Relaxed structures: amorphous Fe62P17Co14Ni7

A learned potential made each cell by melting and quenching, and DFT then relaxed it at 0 K.

A cell of the glass, with its volume free (Co14Fe61Ni7P16), relaxed in r2SCAN:
98
Lattice="10.4652 0 0 0 10.4652 0 0 0 10.4652" pbc="T T T"
Co 7.995 8.154 0.147
Fe 2.911 3.828 0.225
Fe 0.237 7.374 0.193
Fe 5.775 0.858 0.329
Fe 10 2.121 0.379
Fe 0.15 4.54 0.354
Co 2.766 7.471 0.51
Ni 5.331 7.604 0.659
Fe 8.271 3.949 0.921
P 7.087 6.107 0.91
Fe 3.9 9.931 0.933
Ni 1.152 0.205 1.291
Ni 5.181 5.144 1.348
Fe 6.025 2.991 1.433
Fe 7.932 1.406 1.7
Co 3.894 2.022 1.703
Fe 9.593 9.169 1.732
Fe 6.725 9.489 1.776
Fe 1.393 5.76 1.993
Co 9.116 6.302 2.003
Fe 1.583 2.71 2.092
P 3.821 6.623 2.227
Co 1.664 8.501 2.275
P 10.088 1.192 2.537
Fe 9.926 3.848 2.631
Fe 3.276 4.35 2.718
Fe 6.259 6.964 2.912
Fe 5.436 0.758 3.002
Fe 4.499 8.724 2.952
Fe 2.777 0.235 3.053
Fe 7.481 4.62 3.149
P 8.215 8.248 3.205
P 7.079 2.355 3.543
Fe 8.33 0.316 3.832
Fe 5.19 3.478 3.757
Fe 0.023 7.215 3.786
Fe 0.446 9.853 3.884
Co 2.388 6.572 4
Fe 1.274 4.25 4.203
Co 0.775 1.896 4.278
Fe 3.289 2.251 4.374
Co 2.75 8.754 4.539
Fe 6.537 9.238 4.533
P 5.724 5.436 4.638
Fe 9.079 2.6 4.718
P 9.438 4.99 4.675
Fe 7.735 6.585 4.785
P 4.346 10.283 4.879
Fe 3.524 4.818 5.214
Fe 4.97 7.557 5.207
Fe 9.062 8.854 5.294
Ni 1.97 0.333 5.546
Fe 6.087 1.505 5.457
Fe 7.204 3.886 5.585
Fe 0.963 8.324 5.926
Co 1.277 5.644 6.096
P 7.704 0.059 6.194
Fe 10.118 0.471 6.187
Fe 1.885 2.874 6.308
Fe 9.649 6.687 6.336
P 3.001 7.02 6.252
Fe 4.68 3.282 6.6
Co 10.099 3.903 6.577
Ni 3.906 1.065 6.698
Fe 7.15 7.817 6.779
Fe 5.53 9.638 6.851
Fe 5.706 5.505 7.005
Fe 8.373 2.118 7.102
Fe 2.892 9.278 7.247
Fe 8.087 5.29 7.487
Co 4.696 7.509 7.655
P 6.639 3.362 7.798
Fe 2.959 4.867 7.804
Fe 1.566 0.772 7.92
Fe 0.149 8.892 8.044
Co 6.278 1.019 8.133
Fe 8.19 9.536 8.121
P 3.113 2.502 8.296
Fe 0.176 5.707 8.385
Fe 2.167 7.284 8.402
P 8.885 7.379 8.391
Ni 9.797 1.111 8.684
Fe 0.998 3.288 8.711
Fe 4.074 0.329 8.977
Fe 9.141 3.633 8.961
Ni 6.648 6.918 9.007
Fe 4.334 5.852 9.538
P 3.984 8.443 9.459
Fe 6.085 9.315 9.468
Fe 4.906 2.961 9.58
Fe 6.618 4.612 9.653
Fe 1.971 9.512 9.707
Fe 7.444 2.264 9.786
P 1.91 5.681 9.941
Co 8.779 5.881 9.951
P 10.261 9.887 10.115
Co 2.376 1.512 10.248
Fe 8.109 0.061 10.278

A cell of the glass, with its volume free (Co14Fe63Ni7P18), relaxed in r2SCAN:
102
Lattice="10.5696 0 0 0 10.5696 0 0 0 10.5696" pbc="T T T"
Fe 7.677 5.234 0.155
Fe 3.048 6.572 0.23
Co 6.791 8.601 0.271
Ni 1.492 4.459 0.351
Ni 9.983 0.174 0.473
Co 3.723 10.154 0.612
Fe 0.676 6.926 0.715
Fe 7.539 0.709 0.759
Co 5.467 1.887 0.887
Fe 2.873 2.371 0.962
Fe 8.634 7.225 1.035
Fe 8.214 3.074 1.296
P 4.45 8.157 1.32
Fe 0.037 2.419 1.43
P 10.459 8.909 1.435
Fe 6.008 4.231 1.652
Fe 1.48 0.398 1.777
Fe 10.071 4.98 1.794
Fe 3.672 4.664 1.931
Fe 2.134 8.323 1.935
Fe 5.805 10.029 2.117
Fe 6.325 7.032 2.201
P 1.73 5.737 2.324
Fe 8.233 9.311 2.295
P 3.88 0.764 2.391
Ni 9.075 0.998 2.734
Fe 7.907 5.282 2.864
Fe 1.637 3.312 3
Co 4.036 6.752 3.008
Co 10.007 7.366 3.078
Fe 6.923 2.57 3.201
Fe 4.373 2.763 3.194
Fe 9.526 3.39 3.586
Fe 3.596 9.231 3.679
Fe 0.621 9.531 3.664
P 7.236 0.443 3.787
P 7.926 7.555 3.775
P 0.248 1.455 3.896
Fe 2.337 0.86 4.026
Fe 5.433 4.724 4.058
Fe 1.792 7.225 4.051
Fe 0.294 5.323 4.204
Fe 6.348 9.021 4.279
Fe 4.984 0.593 4.448
Fe 2.855 4.849 4.429
Fe 8.937 9.722 4.811
P 7.714 3.936 4.888
Co 5.884 6.84 4.981
Co 8.673 6.001 5.092
Fe 8.86 1.74 5.308
P 3.706 7.131 5.283
Fe 3.555 2.597 5.44
Fe 5.953 2.613 5.531
Co 0.952 2.942 5.498
Fe 10.343 7.835 5.485
Fe 2.087 8.885 5.643
P 3.158 0.317 5.936
Ni 0.503 0.271 5.995
Fe 7.002 0.014 6.145
Fe 9.613 4.241 6.264
Fe 4.464 5.203 6.306
Fe 7.507 7.847 6.314
Fe 4.805 9.037 6.306
Fe 1.479 6.129 6.353
P 2.52 4.094 6.704
Fe 6.995 5.051 6.743
Fe 4.911 0.841 7.161
Co 7.637 2.659 7.173
Co 9.156 9.093 7.266
P 8.693 0.63 7.543
Fe 10.254 2.28 7.511
Fe 9.585 6.471 7.469
Fe 2.257 1.864 7.575
Fe 3.097 7.607 7.594
Co 0.798 8.403 7.604
Ni 5.541 7.014 7.653
Fe 4.995 3.23 7.79
Co 2.662 10.025 7.869
Co 6.45 9.254 8.134
Fe 0.778 4.381 8.211
Ni 8.645 4.298 8.53
Fe 0.206 0.037 8.584
Fe 3.367 5.498 8.567
Fe 6.656 1.129 8.686
P 5.988 5.167 8.736
P 1.284 6.615 8.942
Fe 7.686 7.262 8.976
P 2.72 3.45 9.331
Fe 4.43 8.521 9.303
Fe 4.04 1.576 9.389
Ni 8.328 9.955 9.436
Fe 8.95 1.835 9.549
Fe 9.934 8.275 9.577
Fe 0.947 2.185 9.799
Fe 6.764 3.139 9.805
Co 9.895 5.878 9.794
P 2.14 0.354 9.866
Fe 1.844 8.719 9.91
P 5.653 10.421 10.139
P 9.873 3.788 10.291
Fe 4.559 4.204 10.331
Fe 5.46 6.509 10.496

A cell of the glass, with its volume free (Co14Fe61Ni7P16), relaxed in r2SCAN:
98
Lattice="10.4907 0 0 0 10.4907 0 0 0 10.4907" pbc="T T T"
P 1.307 1.528 0.436
Fe 3.365 2.788 0.421
Fe 8.298 7.185 0.411
Ni 4.827 4.845 0.804
Fe 5.695 9.388 0.828
Co 8.451 9.978 0.796
Fe 2.284 5.223 0.917
Fe 3.845 7.162 0.918
Fe 0.115 6.249 1.005
P 4.878 1.005 1.254
Ni 9.423 1.807 1.253
P 7.562 3.037 1.26
Fe 3.189 9.493 1.352
Fe 6.118 7.053 1.57
Fe 0.723 10.21 1.739
Fe 9.333 4.464 1.988
Fe 7.12 0.874 2.105
Fe 0.88 2.988 2.235
Fe 9.558 8.365 2.196
Fe 2.758 1.28 2.339
Fe 5.471 2.856 2.33
Fe 6.791 4.874 2.433
Fe 1.786 7.614 2.375
Co 3.32 3.715 2.645
P 8.122 6.671 2.736
Co 7.112 9.002 2.815
Fe 4.566 8.265 2.978
Fe 4.059 5.911 3.077
Co 9.28 0.135 3.152
Fe 5.075 0.1 3.324
Fe 1.49 5.104 3.283
Fe 8.065 2.794 3.496
Fe 10.237 6.556 3.765
P 0.944 0.705 3.945
Fe 2.827 9.717 3.922
Fe 0.51 8.861 4.037
P 10.046 3.84 4.128
Fe 6.327 6.72 4.268
Fe 3.768 2.08 4.394
Co 6.066 1.866 4.531
Fe 5.725 4.247 4.455
Fe 8.466 8.229 4.595
Fe 8.331 5.292 4.74
Fe 2.201 7.081 4.707
Fe 7.699 0.321 4.811
P 3.243 4.377 4.813
Fe 1.528 2.864 4.916
P 4.417 7.601 5.074
Ni 9.787 1.82 5.151
Fe 5.962 9.205 5.311
Fe 9.753 9.97 5.714
Fe 0.438 5.067 5.796
Fe 4.218 0.235 5.876
Fe 7.809 3.056 5.869
Ni 1.558 9.194 6.143
Fe 4.155 5.708 6.35
Fe 10.241 7.408 6.282
Co 4.978 3.158 6.412
P 7.808 6.928 6.453
P 2.848 1.908 6.649
Ni 6.522 5.132 6.601
Fe 6.372 1.02 6.769
P 1.942 6.426 6.898
Fe 0.757 0.992 6.953
Fe 3.547 8.204 6.984
Fe 2.422 4.096 7.122
Fe 7.7 9.195 7.057
Fe 8.919 5.016 7.342
Fe 8.699 1.123 7.449
Fe 5.693 7.237 7.589
Co 10.158 3.043 7.803
Co 2.835 10.38 7.817
Co 10.34 9.504 7.916
Fe 6.861 3.131 8.049
Fe 5.29 9.816 8.042
Fe 4.573 1.887 8.305
Co 1.454 7.97 8.365
Fe 0.634 5.483 8.543
Fe 4.873 4.513 8.563
Fe 9.201 7.237 8.57
Ni 1.949 2.034 8.861
Fe 3.225 6.225 8.943
Ni 7.195 5.472 9.144
P 8.54 9.551 9.147
Fe 6.886 0.699 9.347
P 2.394 4.135 9.36
Fe 3.841 8.58 9.422
Fe 10.044 0.915 9.531
Co 6.706 8.311 9.488
Fe 8.524 2.962 9.654
Co 1.667 10.025 9.848
P 9.277 5.169 9.876
P 5.381 6.518 9.859
Co 3.838 0.5 9.975
Fe 5.845 2.749 10.274
Co 0.379 3.57 10.344
Fe 10.34 8.629 10.37
P 1.855 7.563 10.473

A cell of the glass, with its volume free (Co14Fe63Ni7P18), relaxed in r2SCAN:
102
Lattice="10.5887 0 0 0 10.5887 0 0 0 10.5887" pbc="T T T"
Fe 3.447 5.572 0.016
P 7.229 6.486 0.015
P 9.954 4.596 0.514
Fe 4.787 9.661 0.566
Co 9.339 6.727 0.729
Fe 1.603 4.076 0.808
Fe 6.768 8.504 1.065
Fe 5.998 2.808 1.22
Fe 7.856 4.511 1.295
P 9.086 0.754 1.515
Fe 2.125 1.875 1.541
Fe 5.477 5.865 1.464
Ni 6.87 0.395 1.613
Ni 4.365 1.172 1.653
Co 10.253 2.682 1.741
Co 3.902 7.757 1.705
Ni 9.062 9.15 1.748
P 2.77 9.689 1.735
Ni 1.245 8.036 1.776
Fe 0.637 10.549 1.908
Fe 3.851 3.952 2.057
Fe 2.35 6.017 2.108
Fe 7.744 6.652 2.51
Fe 10.185 5.19 2.725
P 9.98 7.425 2.739
Fe 7.885 2.383 2.779
P 5.639 7.63 3.011
Co 5.235 9.814 3.025
Fe 6.047 4.336 3.11
P 3.223 2.325 3.542
Fe 5.608 1.902 3.623
Fe 1.637 4.043 3.552
Fe 2.932 0.157 3.702
Fe 0.998 1.504 3.711
P 9.829 3.19 3.841
Fe 7.566 8.894 3.766
Fe 9.287 0.599 3.919
Fe 3.937 6.111 3.931
Fe 2.695 8.436 3.857
Co 0.269 9.1 3.918
Co 8.19 4.706 4.025
Fe 1.147 6.607 4.202
Co 6.613 6.447 4.579
Ni 9.158 7.035 4.723
Ni 4.148 3.82 4.771
P 4.738 0.24 5.111
Fe 5.062 8.467 5.086
Fe 7.096 0.171 5.266
Fe 7.957 2.656 5.335
P 6.232 4.178 5.383
Fe 10.353 4.937 5.439
Co 0.112 2.372 5.607
Fe 9.23 9.271 5.629
Co 2.67 1.701 5.794
Fe 0.907 10.51 5.762
P 3.133 7.407 5.879
Fe 2.345 5.278 5.984
Co 5.485 2.08 6.161
Co 3.153 9.704 6.165
Fe 5.054 5.926 6.279
Fe 0.885 7.955 6.256
Fe 7.003 8.045 6.321
Fe 8.017 5.539 6.409
Fe 9.232 0.896 6.505
P 1.121 3.649 6.962
Fe 3.612 3.463 7.142
Fe 5.538 10.324 7.214
Fe 9.205 7.4 7.267
Ni 9.173 3.481 7.357
Fe 6.738 3.998 7.611
Fe 4.657 7.952 7.641
P 7.929 9.755 7.557
Fe 1.117 1.462 7.811
Fe 0.152 5.613 7.779
Co 7.259 1.407 7.915
Co 3.581 1.101 8.042
Fe 2.576 6.739 8.088
Fe 10.175 9.821 8.053
Fe 1.944 9.635 8.206
Fe 6.752 6.561 8.283
P 5.336 2.525 8.429
Fe 4.487 5.317 8.479
P 9.361 1.619 8.645
P 0.539 7.774 8.598
Fe 2.184 4.398 8.842
P 4.149 9.711 8.998
Fe 8.681 5.203 9.124
Fe 6.422 9.179 9.187
Fe 0.015 3.414 9.392
Fe 8.703 8.103 9.52
P 1.95 2.327 9.857
Fe 5.733 0.94 9.98
Fe 6.129 4.507 9.985
Co 5.009 7.266 9.979
Fe 8.35 10.456 10.029
Fe 2.659 8.064 10.181
Fe 2.591 0.229 10.326
Fe 0.129 0.918 10.302
Fe 4.047 3.079 10.258
Fe 0.882 6.197 10.251
Fe 0.28 9.098 10.442
Fe 8.182 2.399 10.585
